Relaxed point defects in PaCuO4 (I4/mcm)

Each is one defect in a periodic cell, named by the atoms that it adds and removes. Nearby atoms may have rearranged, and its site needn't be the most stable one. Unless it was free, the lattice is the bulk crystal's, which may come from another functional.

One O vacancy (Cu16O63Pa16, net moment 0.9 μB), relaxed in r2SCAN:
95
Lattice="-10.6596 0 0 5.3298 5.3298 9.8054 0 21.3192 19.6108" pbc="T T T"
O -8.903 1.149 1.242
O -3.561 0.961 1.294
Pa -2.616 2.683 2.474
Pa -7.828 2.632 2.564
O -0.883 3.643 3.618
O -6.191 3.622 3.652
Cu 0.031 2.696 4.911
Cu -2.67 5.356 4.935
O 1.729 4.394 6.14
O -7.071 6.254 6.1
O -6.267 3.568 6.193
O -0.935 3.615 6.186
O -3.618 4.392 6.169
O -1.748 6.271 6.236
Pa -5.352 5.333 7.332
Pa -0.002 5.336 7.361
Pa -2.665 8.013 7.41
O -6.349 6.975 8.428
O 1.708 6.246 8.53
O -3.625 6.271 8.522
O -9.71 8.915 8.519
O -0.947 7.071 8.577
O -4.321 9.004 8.69
Cu 2.671 5.336 9.807
Cu -2.661 5.403 9.815
Cu -5.387 7.938 9.764
Cu 0.038 8.008 9.821
Cu -2.675 10.65 9.821
Cu -7.922 10.663 9.815
O -6.846 9.752 11.047
O 0.981 8.982 11.08
O -1.84 9.635 11.104
O -3.69 11.484 11.104
O -8.855 11.603 11.118
O -0.843 7.07 11.152
O 4.407 7.072 11.154
Pa 0.053 10.699 12.24
Pa -5.363 10.826 12.369
O -3.615 9.709 13.346
O 1.778 9.759 13.409
O -1.737 11.588 13.358
O 0.93 12.393 13.425
O -0.932 14.254 13.425
O -7.047 11.658 13.491
O -4.373 12.463 13.457
O -6.24 14.325 13.451
Cu -2.674 10.65 14.646
Cu 0.01 13.335 14.72
Cu -5.327 13.378 14.74
Cu -2.639 15.984 14.74
Cu -7.975 16.009 14.751
O -4.426 12.387 15.998
O 0.948 12.42 16.003
O -6.278 14.273 16.016
O -0.904 14.272 16.003
O -3.603 15.037 15.974
O 1.747 15.072 16.035
O -7.047 16.937 16.019
O -1.724 16.906 16.042
Pa -2.662 13.302 17.137
Pa -5.31 15.997 17.178
Pa 0.019 15.989 17.215
Pa -7.987 18.674 17.178
Pa -2.659 18.652 17.167
O -1.724 15.029 18.327
O -6.24 17.744 18.326
O -9.74 19.604 18.324
O -4.391 19.593 18.327
O 3.645 15.091 18.362
O -3.588 16.912 18.363
O 1.766 16.969 18.362
O -0.924 17.707 18.383
Cu -5.319 18.665 19.6
Cu 0.014 18.692 19.627
O 4.388 17.712 20.858
O -4.383 19.601 20.896
O 0.987 19.635 20.885
O -1.704 20.423 20.904
O -7.052 20.458 20.923
O -0.925 17.812 20.957
Pa 2.705 18.707 22.045
Pa -2.659 18.717 22.075
Pa -5.267 21.325 22.075
Pa 0.018 21.368 22.085
O 1.764 20.433 23.214
O 0.978 23.101 23.229
O -3.582 20.402 23.266
O -6.996 22.267 23.296
O -1.699 22.285 23.283
O -4.329 23.073 23.257
Cu -5.277 23.987 24.546
O -4.381 23.036 25.822
O 0.95 23.049 25.797
O 3.581 25.692 28.141
O -1.743 25.726 28.168
